Relaxed structures from a DFT study of Sn on Si's site in SiO2 (P3221)

They can include metastable forms and reference structures, such as a clean host or a free molecule. Learned potentials proposed many of the starting structures, and made any amorphous part.

A periodic cell (O96Si47Sn), relaxed in HSE06:
144
Lattice="-12.4556 4.3147 0 -2.4911 -12.9442 0 7.4733 4.3147 10.9336" pbc="T T T"
Si -8.574 -6.39 0.035
Sn -13.587 -6.264 0.008
Si -11.164 -2.108 0.013
Si -1.204 -2.065 0.004
O -2.247 -6.117 0.63
O -4.707 -10.432 0.702
O -7.128 -6.086 0.675
O -11.84 -5.938 0.688
O -9.757 -1.811 0.737
O -4.764 -1.829 0.711
O -12.237 2.521 0.702
O -7.243 2.507 0.696
O -12.236 -2.582 1.119
O -7.256 -2.525 1.103
O -2.272 -2.514 1.129
O -9.742 1.792 1.106
O -4.731 1.834 1.108
O -9.522 -6.898 1.246
O -4.687 -6.82 1.162
O -2.269 -11.226 1.398
Si -6.125 -6.57 1.843
Si -1.219 -6.604 1.778
Si -8.662 -2.253 1.837
Si -3.704 -2.287 1.837
Si -11.167 2.052 1.811
Si -6.161 2.069 1.809
Si -3.748 -10.89 1.922
Si -10.971 -6.581 1.879
O -11.668 -7.922 2.446
O -1.726 -7.981 2.459
O -6.636 -7.938 2.522
O -4.165 -3.657 2.55
O 0.802 -3.63 2.511
O -6.623 0.701 2.522
O -9.12 -3.616 2.561
O -1.83 0.711 2.579
O -1.074 -5.447 2.9
O -8.505 -1.085 2.939
O 1.421 -1.095 2.914
O -6.042 3.231 2.921
O -3.663 -9.702 3.013
O -6.034 -5.433 2.984
O -3.612 -1.149 2.978
O -10.869 -5.516 3.084
Si -7.579 -8.63 3.635
Si -2.639 -8.622 3.632
Si -0.129 -4.35 3.615
Si -7.559 0.015 3.643
Si -10.099 4.341 3.589
Si -9.989 -4.327 3.716
Si -5.106 -4.318 3.685
Si -2.695 -0.042 3.699
O -8.511 -7.523 4.346
O -3.503 -7.456 4.312
O -1.051 -3.251 4.349
O -8.492 1.125 4.345
O 1.431 1.123 4.315
O -10.97 -3.257 4.406
O -6.042 -3.201 4.371
O -3.632 1.023 4.455
O -1.69 -9.315 4.74
O 0.815 -5.054 4.716
O -4.159 3.592 4.742
O -9.153 3.654 4.695
O -9.009 -4.964 4.824
O -4.198 -4.994 4.836
O -6.62 -0.677 4.757
O -1.691 -0.732 4.754
Si -8.651 2.314 5.424
Si 1.285 2.262 5.446
Si -8.624 -6.384 5.483
Si -3.671 -6.37 5.485
Si 1.31 -6.381 5.478
Si -1.173 -2.083 5.456
Si -6.161 -2.038 5.485
Si -3.712 2.244 5.504
O 0.253 -1.794 6.149
O -7.23 2.663 6.101
O -7.201 -6.197 6.201
O -2.262 -6.089 6.21
O -9.743 -1.754 6.206
O -4.735 -1.81 6.204
O -2.285 2.488 6.21
O 2.701 2.518 6.169
O -4.72 -6.963 6.558
O 0.229 -6.838 6.582
O -7.247 -2.459 6.599
O -2.225 -2.54 6.586
O 2.752 -2.465 6.557
O -4.787 1.849 6.636
O 0.211 1.783 6.552
O -7.25 6.123 6.56
Si -6.13 -6.701 7.287
Si -1.181 -6.565 7.307
Si -3.65 -2.304 7.292
Si -8.669 -2.226 7.315
Si 1.327 -2.23 7.273
Si -1.192 2.031 7.305
Si -6.242 2.127 7.255
Si 3.786 2.071 7.274
O -6.846 0.756 7.837
O -4.096 -3.711 7.941
O -1.669 -7.928 8.01
O 3.318 -7.92 8
O 0.849 -3.599 7.977
O -1.655 0.661 8.024
O 3.32 0.713 8.006
O -4.165 4.897 7.994
O -5.943 -5.564 8.403
O -1.012 -5.41 8.418
O -3.515 -1.172 8.442
O 1.448 -1.076 8.395
O -6.124 3.209 8.444
O -1.031 3.193 8.416
O 3.922 3.239 8.377
O 3.893 -5.411 8.468
Si -5.066 -4.385 9.042
Si -7.722 0.152 9.047
Si 2.376 -8.625 9.103
Si -0.064 -4.305 9.106
Si -2.582 -0.052 9.142
Si 2.355 0.045 9.114
Si -5.126 4.272 9.131
Si -0.121 4.322 9.119
O -6.101 -3.281 9.574
O 3.759 -3.048 9.689
O 1.445 -7.528 9.823
O -1.001 -3.22 9.838
O -3.527 1.053 9.832
O 1.392 1.163 9.763
O -6.031 5.406 9.827
O -1.076 5.43 9.797
O -4.166 -4.984 10.246
O 0.891 -4.994 10.207
O -6.731 -0.296 10.231
O -4.201 3.561 10.242
O 5.788 3.605 10.216
O -1.653 -0.731 10.274
O 3.247 -0.59 10.303
O 0.805 3.661 10.265
Si 1.336 -6.361 10.93
Si 3.76 -1.991 10.915
Si 1.283 2.273 10.929
Si -1.197 6.576 10.929

A periodic cell (O96Si47Sn), relaxed in DD-r2SCAN (41.7% exact exchange):
144
Lattice="-12.2604 4.2471 0 -2.4521 -12.7414 0 7.3562 4.2471 10.7833" pbc="T T T"
Si -8.434 -6.269 0.032
Sn -13.362 -6.136 0.006
Si -10.986 -2.057 0.009
O -6.981 -5.993 0.632
O -2.182 -6.01 0.591
O -7.086 2.485 0.643
O -4.592 -10.271 0.666
O -11.62 -5.841 0.665
O -9.565 -1.787 0.688
O -4.644 -1.788 0.661
O -11.997 2.479 0.652
O -12.014 -2.543 1.134
O -7.096 -2.481 1.123
O -2.192 -2.475 1.144
O -9.54 1.764 1.129
O -4.617 1.804 1.13
O -4.578 -6.72 1.171
O -9.338 -6.791 1.254
O -2.193 -11.043 1.403
Si -6.022 -6.491 1.815
Si -1.2 -6.518 1.753
Si -3.634 -2.27 1.806
Si -8.517 -2.242 1.809
Si -10.978 1.998 1.786
Si -6.06 2.02 1.78
Si -3.676 -10.748 1.895
Si -10.789 -6.496 1.859
O -1.731 -7.891 2.392
O -11.503 -7.83 2.383
O 0.769 -3.612 2.443
O -6.557 0.653 2.44
O -6.555 -7.855 2.452
O -8.995 -3.607 2.485
O -4.125 -3.639 2.47
O -1.809 0.646 2.502
O -1.087 -5.395 2.895
O -8.404 -1.11 2.936
O 1.374 -1.111 2.908
O -5.978 3.143 2.917
O -3.632 -9.594 3.009
O -5.965 -5.386 2.972
O -3.581 -1.171 2.97
O -10.724 -5.463 3.077
Si -9.968 4.278 3.54
Si -7.494 -8.489 3.585
Si -2.631 -8.488 3.583
Si -5.051 -4.251 3.626
Si -0.161 -4.275 3.566
Si -7.473 0.015 3.587
Si -2.682 -0.039 3.645
Si -9.861 -4.255 3.662
O -8.412 -7.358 4.243
O -3.488 -7.309 4.22
O -1.071 -3.148 4.242
O -8.391 1.144 4.248
O 1.379 1.145 4.225
O -10.825 -3.154 4.295
O -5.97 -3.116 4.271
O -3.605 1.064 4.334
O -1.686 -9.125 4.71
O 0.764 -4.925 4.699
O -1.704 -0.673 4.741
O -6.535 -0.624 4.717
O -9.032 3.641 4.667
O -4.127 3.589 4.722
O -4.147 -4.877 4.792
O -8.898 -4.841 4.797
Si -8.507 2.301 5.348
Si -8.479 -6.258 5.405
Si 1.299 -6.254 5.401
Si -3.598 -6.246 5.406
Si -6.051 -1.983 5.402
Si -1.151 -2.026 5.381
Si -3.647 2.235 5.423
Si 1.276 2.253 5.374
O 0.287 -1.764 6.024
O 2.706 2.486 6.048
O -7.073 2.618 5.98
O -7.038 -6.1 6.065
O -2.171 -5.992 6.073
O -4.615 -1.779 6.077
O -9.544 -1.718 6.078
O -2.209 2.45 6.081
O -4.593 -6.838 6.514
O 0.278 -6.739 6.531
O -2.146 -2.511 6.534
O -7.089 -2.42 6.538
O 2.749 -2.422 6.503
O 0.252 1.76 6.504
O -7.087 6.025 6.512
O -4.671 1.808 6.574
Si -6.024 -6.613 7.184
Si -1.148 -6.486 7.201
Si -3.584 -2.296 7.189
Si -8.52 -2.207 7.209
Si 1.312 -2.213 7.172
Si -1.168 1.979 7.204
Si 3.74 2.017 7.176
Si -6.132 2.07 7.15
O -6.76 0.709 7.695
O -4.063 -3.698 7.79
O 0.812 -3.581 7.832
O -4.122 4.783 7.844
O -1.672 -7.845 7.855
O 3.242 -7.829 7.851
O -1.659 0.611 7.876
O 3.243 0.66 7.856
O -5.899 -5.507 8.323
O -1.021 -5.366 8.337
O 1.387 -1.091 8.311
O -1.053 3.109 8.335
O 3.838 3.148 8.304
O 3.806 -5.354 8.378
O -3.488 -1.199 8.362
O -6.052 3.122 8.352
Si -5.026 -4.316 8.913
Si -7.628 0.153 8.917
Si 2.315 -8.485 8.978
Si -0.092 -4.238 8.98
Si -2.571 -0.055 9.015
Si 2.288 0.045 8.985
Si -5.072 4.206 8.999
Si -0.151 4.256 8.988
O -6.025 -3.184 9.41
O 3.675 -2.966 9.526
O 1.347 1.184 9.596
O -5.963 5.361 9.648
O -1.085 5.387 9.626
O 1.397 -7.367 9.652
O -1.018 -3.133 9.666
O -3.507 1.065 9.661
O -4.136 -4.867 10.132
O 0.853 -4.872 10.105
O -6.648 -0.256 10.105
O -4.159 3.544 10.131
O 0.768 3.644 10.15
O 5.682 3.596 10.111
O -1.646 -0.679 10.164
O 3.171 -0.546 10.187
Si 1.325 -6.238 10.782
Si 3.707 -1.939 10.762
Si 6.185 2.238 10.782
Si 1.275 2.264 10.776
Si -1.17 6.501 10.775

A periodic cell (O96Si47Sn), relaxed in r2SCAN:
144
Lattice="-12.2978 4.2601 0 -2.4596 -12.7802 0 7.3787 4.2601 10.8319" pbc="T T T"
Si -6.043 -10.506 0
Si -8.46 -6.278 0.032
Sn -13.402 -6.157 0.004
Si -11.011 -2.047 0.006
Si -1.166 -2.005 0
O -4.576 -10.295 0.646
O -6.982 -6.006 0.614
O -2.167 -6.013 0.582
O -11.63 -5.842 0.647
O -4.629 -1.777 0.641
O -12.003 2.493 0.633
O -7.08 2.512 0.624
O -9.563 -1.78 0.663
O -4.57 -6.756 1.191
O -12.023 -2.549 1.16
O -7.087 -2.501 1.153
O -2.17 -2.491 1.172
O -9.538 1.76 1.161
O -4.604 1.803 1.16
O -9.348 -6.816 1.28
O -2.175 -11.118 1.434
Si -6.037 -6.524 1.82
Si -1.196 -6.544 1.764
Si -8.536 -2.26 1.814
Si -3.638 -2.286 1.813
Si -11.002 1.994 1.797
Si -6.073 2.02 1.789
Si -3.68 -10.799 1.9
Si -10.824 -6.521 1.868
O -11.545 -7.876 2.374
O -6.578 -7.91 2.442
O -1.732 -7.942 2.385
O 0.771 -3.652 2.436
O -6.586 0.629 2.424
O -4.141 -3.68 2.454
O -9.031 -3.648 2.468
O -1.825 0.616 2.486
O -1.112 -5.428 2.936
O 1.359 -1.133 2.947
O -3.655 -9.646 3.038
O -6.005 -5.422 3.002
O -3.616 -1.196 3.009
O -8.453 -1.133 2.971
O -6.02 3.135 2.957
O -10.789 -5.491 3.111
Si -7.529 -8.514 3.604
Si -2.645 -8.517 3.598
Si -5.076 -4.268 3.638
Si -0.173 -4.284 3.586
Si -7.508 0.014 3.601
Si -10.008 4.291 3.56
Si -9.909 -4.264 3.675
Si -2.706 -0.039 3.662
O -8.459 -7.361 4.242
O -3.521 -7.319 4.212
O -1.099 -3.133 4.236
O -8.44 1.162 4.245
O 1.362 1.163 4.232
O -10.882 -3.137 4.287
O -6.009 -3.111 4.264
O -3.643 1.088 4.327
O -9.057 3.682 4.712
O -1.693 -9.125 4.756
O -4.16 -4.869 4.829
O 0.758 -4.903 4.753
O -8.938 -4.826 4.836
O -6.557 -0.599 4.755
O -1.719 -0.642 4.789
O -4.143 3.631 4.769
Si -8.499 -6.262 5.428
Si -3.603 -6.26 5.425
Si 1.309 -6.258 5.427
Si -6.064 -1.982 5.422
Si -1.153 -2.018 5.406
Si -8.526 2.316 5.374
Si -3.652 2.252 5.448
Si 1.289 2.271 5.405
O 0.311 -1.756 6.028
O -7.067 2.627 5.991
O -7.031 -6.097 6.064
O -2.151 -6.005 6.075
O -4.604 -1.775 6.081
O -9.546 -1.709 6.086
O -2.186 2.466 6.081
O 2.745 2.509 6.056
O -4.582 -6.872 6.558
O 0.307 -6.772 6.585
O -2.128 -2.531 6.587
O -7.086 -2.443 6.584
O 2.78 -2.439 6.553
O -4.655 1.8 6.629
O 0.284 1.76 6.564
O -7.077 6.036 6.569
Si -6.038 -6.642 7.21
Si -1.146 -6.519 7.233
Si -3.591 -2.313 7.223
Si -8.539 -2.225 7.242
Si 1.318 -2.228 7.203
Si -1.166 1.978 7.237
Si 3.761 2.013 7.211
Si -6.141 2.061 7.186
O -6.777 0.678 7.711
O -4.082 -3.736 7.808
O 0.806 -3.618 7.846
O -4.147 4.771 7.846
O -1.681 -7.9 7.868
O -9.052 -3.622 7.863
O -1.668 0.587 7.888
O 3.25 0.631 7.868
O -5.937 -5.548 8.384
O -1.049 -5.402 8.397
O 3.805 -5.391 8.44
O -3.522 -1.218 8.42
O 1.365 -1.109 8.37
O -6.091 3.11 8.413
O -1.086 3.105 8.396
O 3.829 3.136 8.372
Si 2.312 -8.511 9.022
Si -5.058 -4.331 8.954
Si -0.108 -4.251 9.021
Si 2.285 0.043 9.024
Si -7.655 0.148 8.959
Si -5.099 4.222 9.035
Si -0.164 4.269 9.03
Si -2.591 -0.054 9.055
O -6.087 -3.186 9.417
O 3.673 -2.963 9.551
O 1.336 1.204 9.62
O -1.106 5.426 9.649
O 1.378 -7.372 9.675
O -1.051 -3.128 9.689
O -3.541 1.089 9.681
O -6.003 5.397 9.667
O -4.161 -4.851 10.202
O 0.851 -4.857 10.173
O -1.652 -0.65 10.228
O 3.179 -0.527 10.249
O -6.665 -0.224 10.175
O -4.169 3.59 10.193
O 5.7 3.638 10.183
O 0.763 3.681 10.217
Si 3.725 -1.939 10.811
Si 1.287 2.281 10.825
Si -1.167 6.535 10.825
